Relaxed structures: P41212 SiO2(001) on Fm-3m NaI(100)

4 cells of SiO2(001) on 5 of NaI(100), with [010] along [01-3]; the film is strained by +1.8% and +1.8% in the plane and −0.7% along its normal. The learned potential PET-MAD placed the film on the substrate, for up to three pairs of terminations. DFT then relaxed up to 6 Å on each side of the interface, with the rest of the substrate held and the rest of the film rigid, and the same atoms of each slab alone.

The strained slab of P41212 SiO2(001) alone (88 O and 44 Si atoms), relaxed in r2SCAN+rVV10:
132
Lattice="4.512 9.0239 0 -9.0239 4.512 0 0 0 33.6" pbc="T T F"
O -7.761 3.916 7.932
O -3.173 1.631 7.952
Si -2.703 2.752 9.097
O -3.396 4.197 9.109
Si -7.217 5 9.079
O -7.899 6.452 9.137
Si -3.7 11.873 9.135
O -1.141 3.102 9.213
O -5.65 5.338 9.153
O -0.721 9.196 9.23
Si 0.824 9.621 9.158
O -2.901 10.484 9.178
O 1.618 8.237 9.287
O -5.238 11.447 9.293
Si -4.434 4.909 10.123
Si 0.061 2.596 10.159
Si 2.523 7.298 10.233
Si -1.975 9.605 10.164
O -3.261 1.734 10.281
O -7.707 3.946 10.263
O 1.763 5.99 10.772
O -2.722 8.341 10.802
O -3.81 6.1 10.992
O -0.467 1.42 11.094
O 0.665 3.733 11.116
O -4.927 3.834 11.187
O -1.474 10.453 11.424
O 2.996 8.077 11.555
Si 1.103 5.062 11.928
Si -3.392 7.365 11.906
Si 3.342 9.514 12.176
Si -1.148 11.834 12.155
O -0.178 5.769 12.607
O -4.688 8.031 12.603
O 1.994 10.207 12.671
O -2.519 12.465 12.672
O -2.392 6.964 13.13
O 2.115 4.709 13.152
O -0.196 0.274 13.428
O -4.712 2.508 13.414
Si -3.252 1.995 13.819
Si -7.764 4.251 13.819
Si -0.996 6.507 13.819
Si -5.508 8.763 13.819
O -2.386 3.275 14.285
O -6.898 5.531 14.285
O -0.13 7.787 14.285
O -4.642 10.043 14.285
O -1.156 5.48 15.055
O -5.668 7.736 15.055
O 1.1 9.992 15.055
O -3.412 12.248 15.055
Si -1.661 4.019 15.52
Si -6.173 6.275 15.52
Si 0.595 8.531 15.52
Si -3.917 10.787 15.52
O -0.38 3.155 15.986
O -4.892 5.41 15.986
O 1.876 7.666 15.986
O -2.636 9.922 15.986
O -2.688 4.179 16.756
O -7.2 6.435 16.756
O -0.432 8.691 16.756
O -4.944 10.947 16.756
Si 0.364 2.43 17.222
Si -4.148 4.686 17.222
Si 2.62 6.942 17.222
Si -1.892 9.198 17.222
O -0.503 1.151 17.688
O -5.015 3.407 17.688
O 1.753 5.663 17.688
O -2.759 7.919 17.688
O 0.524 3.457 18.457
O -3.988 5.713 18.457
O 2.78 7.969 18.457
O -1.732 10.225 18.457
Si 1.03 4.918 18.923
Si -3.482 7.174 18.923
Si 3.286 9.43 18.923
Si -1.226 11.686 18.923
O -2.507 1.269 19.39
O -7.019 3.525 19.39
O -0.251 5.781 19.39
O -4.763 8.037 19.39
O -0.199 0.246 20.159
O -4.711 2.502 20.159
O 2.057 4.758 20.159
O -2.455 7.014 20.159
Si -3.252 1.995 20.625
Si -7.764 4.251 20.625
Si -0.996 6.507 20.625
Si -5.508 8.763 20.625
O -2.386 3.275 21.091
O -6.898 5.531 21.091
O -0.13 7.787 21.091
O -4.642 10.043 21.091
O -1.173 5.49 21.869
O -5.685 7.746 21.869
O 1.083 10.002 21.869
O -3.429 12.258 21.869
Si -1.683 4.029 22.333
Si -6.195 6.285 22.333
Si 0.573 8.541 22.333
Si -3.939 10.797 22.333
O -0.411 3.18 22.84
O -4.923 5.436 22.84
O 1.845 7.692 22.84
O -2.667 9.948 22.84
O -2.728 4.185 23.55
O -7.24 6.441 23.55
O -0.472 8.697 23.55
O -4.984 10.953 23.55
Si 0.355 2.478 24.068
Si -4.157 4.734 24.068
Si 2.611 6.99 24.068
Si -1.901 9.246 24.068
O -0.556 1.255 24.603
O -5.068 3.511 24.603
O 1.7 5.767 24.603
O -2.812 8.023 24.603
O 0.644 3.526 25.267
O -3.868 5.782 25.267
O 2.9 8.038 25.267
O -1.612 10.294 25.267
Si 1.888 4.493 25.573
Si -2.624 6.749 25.573
Si 4.144 9.005 25.573
Si -0.368 11.261 25.573
O -3.683 1.972 26.453
O -8.195 4.228 26.453
O -1.427 6.484 26.453
O -5.939 8.74 26.453

The interface (30 I, 30 Na, 88 O and 44 Si atoms), relaxed in r2SCAN+rVV10:
192
Lattice="4.512 9.0239 0 -9.0239 4.512 0 0 0 50.4" pbc="T T F"
I -9.018 4.511 6.697
I -4.506 4.511 6.697
I 0.006 4.511 6.697
I -4.506 9.023 6.697
I 0.006 9.023 6.697
Na -2.249 2.256 6.87
Na -6.761 6.768 6.87
Na -2.249 6.768 6.87
Na 2.263 6.768 6.87
Na -2.249 11.28 6.87
Na -9.012 4.517 9.906
Na -4.5 4.517 9.906
Na 0.012 4.517 9.906
Na -4.5 9.028 9.906
Na 0.012 9.029 9.906
I -2.253 2.257 9.972
I -6.765 6.769 9.972
I -2.253 6.769 9.972
I 2.259 6.769 9.972
I -2.253 11.281 9.972
I 0 0 13.129
Na -2.256 2.256 13.129
I -4.512 4.512 13.129
I 0 4.512 13.129
Na -6.768 6.768 13.129
Na -2.256 6.768 13.129
Na 2.256 6.768 13.129
I -4.512 9.024 13.129
I 0 9.024 13.129
Na -2.256 11.28 13.129
Na 0 0 16.32
I -2.256 2.256 16.32
Na -4.512 4.512 16.32
Na 0 4.512 16.32
I -6.768 6.768 16.32
I -2.256 6.768 16.32
I 2.256 6.768 16.32
Na -4.512 9.024 16.32
Na 0 9.024 16.32
I -2.256 11.28 16.32
Na -2.2 2.164 19.416
Na -6.75 6.765 19.391
I -4.495 4.448 19.537
I -8.908 4.583 19.459
Na -2.234 6.787 19.506
Na 2.269 6.892 19.493
I -4.601 9.049 19.493
I -0.022 9.058 19.473
Na -2.279 11.259 19.62
I 0.025 4.459 19.864
I -2.7 6.764 22.525
I 2.462 7.439 22.5
Na -4.55 9.177 22.649
Na -4.379 4.295 22.701
I -1.962 11.125 22.869
Na 0.161 5.47 23.133
Na -0.364 8.595 23.568
I -6.797 5.996 24.076
I -1.745 3.049 24.32
Na -4.573 11.625 24.71
O -0.122 6.81 24.827
O -4.847 9.379 24.761
Si -0.605 6.866 26.304
Si -5.152 9.217 26.278
Si -6.648 6.426 26.507
Si -2.081 4.043 26.584
O -1.637 8.107 26.61
O 2.894 5.949 26.748
O -5.856 7.785 26.742
O -3.68 4.136 26.755
O -1.359 5.443 26.76
O 0.818 1.979 26.919
O -3.844 9.423 27.246
O -6.002 5.161 27.268
O 0.587 7.122 27.402
O -1.538 2.902 27.582
Si -2.589 8.601 27.813
Si -4.81 4.27 27.914
Si 1.861 6.312 27.931
Si -0.31 1.976 28.082
O -0.838 0.485 28.387
O -5.359 2.826 28.364
O 1.302 4.91 28.522
O -3.166 7.272 28.529
O -1.817 9.501 28.917
O 2.608 7.188 29.074
O -4.198 4.977 29.222
O 0.315 2.611 29.421
Si 3.453 8.45 29.61
Si -1.033 10.754 29.556
Si -3.299 6.223 29.72
Si 1.2 3.919 29.771
O -1.838 5.655 30.124
O -6.337 7.916 30.123
O 0.392 10.249 30.132
O -4.132 12.473 30.144
O 2.677 9.163 30.837
O -1.849 11.411 30.798
O 0.499 4.671 31.006
O -4.031 6.907 30.981
Si -0.826 5.522 31.368
Si -5.338 7.777 31.368
Si 1.43 10.033 31.368
Si -3.082 12.289 31.368
O -2.577 2.47 31.833
O -7.089 4.726 31.833
O -0.321 6.982 31.833
O -4.833 9.238 31.833
O -1.551 4.777 32.604
O -6.063 7.033 32.604
O 0.705 9.289 32.604
O -3.807 11.545 32.604
Si -2.416 3.497 33.069
Si -6.928 5.753 33.069
Si -0.16 8.009 33.069
Si -4.672 10.265 33.069
O 0.635 1.746 33.535
O -3.876 4.002 33.535
O 2.892 6.258 33.535
O -1.62 8.514 33.535
O -1.672 2.771 34.305
O -6.184 5.027 34.305
O 0.584 7.283 34.305
O -3.928 9.539 34.305
Si -0.391 1.907 34.771
Si -4.903 4.163 34.771
Si 1.865 6.419 34.771
Si -2.647 8.675 34.771
O -0.894 0.446 35.236
O -5.406 2.702 35.236
O 1.362 4.958 35.236
O -3.15 7.214 35.236
O 0.335 2.651 36.006
O -4.176 4.907 36.006
O 2.591 7.163 36.006
O -1.921 9.419 36.006
Si 1.2 3.932 36.472
Si -3.312 6.188 36.472
Si 3.456 8.444 36.472
Si -1.056 10.7 36.472
O -1.852 5.682 36.938
O -6.364 7.938 36.938
O 0.404 10.194 36.938
O -4.109 12.45 36.938
O 0.456 4.658 37.707
O -4.056 6.914 37.707
O 2.712 9.17 37.707
O -1.8 11.426 37.707
Si -0.826 5.522 38.174
Si -5.338 7.777 38.174
Si 1.43 10.033 38.174
Si -3.082 12.289 38.174
O -2.577 2.47 38.64
O -7.089 4.726 38.64
O -0.321 6.982 38.64
O -4.833 9.238 38.64
O -1.554 4.784 39.415
O -6.066 7.04 39.415
O 0.702 9.296 39.415
O -3.81 11.551 39.415
Si -2.407 3.491 39.876
Si -6.919 5.747 39.876
Si -0.151 8.003 39.876
Si -4.663 10.259 39.876
O 0.642 1.731 40.349
O -3.87 3.987 40.349
O 2.898 6.243 40.349
O -1.614 8.499 40.349
O -1.649 2.786 41.114
O -6.161 5.042 41.114
O 0.607 7.298 41.114
O -3.905 9.554 41.114
Si -0.371 1.937 41.595
Si -4.883 4.193 41.595
Si 1.885 6.449 41.595
Si -2.627 8.705 41.595
O -0.907 0.498 42.101
O -5.419 2.754 42.101
O 1.349 5.01 42.101
O -3.163 7.266 42.101
O 0.428 2.696 42.781
O -4.084 4.952 42.781
O 2.684 7.208 42.781
O -1.828 9.464 42.781
Si 1.662 3.7 42.971
Si -2.85 5.956 42.971
Si 3.918 8.212 42.971
Si -0.594 10.468 42.971
O -1.56 5.669 43.708
O -6.072 7.925 43.708
O 0.696 10.181 43.708
O -3.816 12.437 43.708

The strained slab of P41212 SiO2(001) alone (88 O and 44 Si atoms), relaxed in r2SCAN+rVV10:
132
Lattice="4.512 9.0239 0 -9.0239 4.512 0 0 0 32" pbc="T T F"
O -1.077 5.354 6.886
O -5.659 7.631 6.896
Si -0.574 6.447 8.043
Si -5.087 8.696 8.047
O -3.216 4.071 8.143
Si -1.636 4.328 8.079
O -5.52 5.112 8.137
Si -6.16 6.582 8.095
O 0.984 6.815 8.136
O -1.289 7.881 8.093
O -3.525 9.05 8.106
O -5.788 10.137 8.124
O -1 2.861 8.198
O -7.731 6.32 8.244
Si -4.478 4.348 9.106
Si 2.166 6.314 9.114
Si -2.318 8.624 9.089
Si -0.003 2.045 9.171
O -1.107 5.404 9.218
O -5.555 7.628 9.227
O -0.638 0.684 9.737
O -5.07 3.025 9.784
O -1.695 9.836 9.926
O 1.56 5.199 10.076
O 2.768 7.461 10.054
O -2.856 7.606 10.188
O -4.108 5.293 10.339
O 0.334 2.91 10.478
Si 3.543 8.61 10.885
Si -0.942 10.911 10.867
Si 1.251 4.05 11.13
Si -3.224 6.369 11.116
O -1.9 5.644 11.631
O -6.412 7.901 11.629
O 0.361 10.26 11.565
O -4.15 12.519 11.567
O 2.641 9.189 12.11
O -1.871 11.45 12.094
O 0.473 4.668 12.387
O -4.054 6.905 12.379
Si -0.819 5.525 12.781
Si -5.331 7.781 12.781
Si 1.437 10.037 12.781
Si -3.075 12.293 12.781
O -2.57 2.474 13.247
O -7.082 4.73 13.247
O -0.314 6.986 13.247
O -4.826 9.242 13.247
O -1.544 4.78 14.017
O -6.056 7.036 14.017
O 0.712 9.292 14.017
O -3.8 11.548 14.017
Si -2.41 3.5 14.483
Si -6.922 5.756 14.483
Si -0.154 8.012 14.483
Si -4.666 10.268 14.483
O 0.642 1.75 14.948
O -3.87 4.006 14.948
O 2.898 6.262 14.948
O -1.614 8.518 14.948
O -1.666 2.774 15.719
O -6.178 5.03 15.719
O 0.59 7.286 15.719
O -3.922 9.542 15.719
Si -0.384 1.911 16.184
Si -4.896 4.166 16.184
Si 1.872 6.422 16.184
Si -2.64 8.678 16.184
O -0.888 0.45 16.65
O -5.4 2.706 16.65
O 1.368 4.962 16.65
O -3.144 7.218 16.65
O 0.342 2.655 17.42
O -4.17 4.911 17.42
O 2.598 7.167 17.42
O -1.914 9.423 17.42
Si 1.206 3.936 17.886
Si -3.306 6.192 17.886
Si 3.462 8.447 17.886
Si -1.05 10.704 17.886
O -1.846 5.685 18.352
O -6.358 7.941 18.352
O 0.41 10.197 18.352
O -4.102 12.453 18.352
O 0.462 4.662 19.121
O -4.05 6.918 19.121
O 2.718 9.174 19.121
O -1.794 11.43 19.121
Si -0.819 5.525 19.588
Si -5.331 7.781 19.588
Si 1.437 10.037 19.588
Si -3.075 12.293 19.588
O -2.57 2.474 20.053
O -7.082 4.73 20.053
O -0.314 6.986 20.053
O -4.826 9.242 20.053
O -1.547 4.787 20.828
O -6.059 7.043 20.828
O 0.709 9.299 20.828
O -3.803 11.555 20.828
Si -2.401 3.494 21.29
Si -6.913 5.75 21.29
Si -0.145 8.006 21.29
Si -4.657 10.262 21.29
O 0.649 1.735 21.763
O -3.863 3.991 21.763
O 2.905 6.247 21.763
O -1.607 8.503 21.763
O -1.642 2.79 22.528
O -6.154 5.046 22.528
O 0.613 7.302 22.528
O -3.898 9.557 22.528
Si -0.364 1.941 23.009
Si -4.876 4.197 23.009
Si 1.891 6.452 23.009
Si -2.621 8.709 23.009
O -0.9 0.501 23.514
O -5.412 2.757 23.514
O 1.356 5.013 23.514
O -3.156 7.269 23.514
O 0.434 2.7 24.195
O -4.077 4.955 24.195
O 2.691 7.211 24.195
O -1.821 9.467 24.195
Si 1.669 3.704 24.384
Si -2.843 5.96 24.384
Si 3.925 8.216 24.384
Si -0.587 10.472 24.384
O -1.554 5.672 25.122
O -6.066 7.928 25.122
O 0.702 10.184 25.122
O -3.81 12.44 25.122
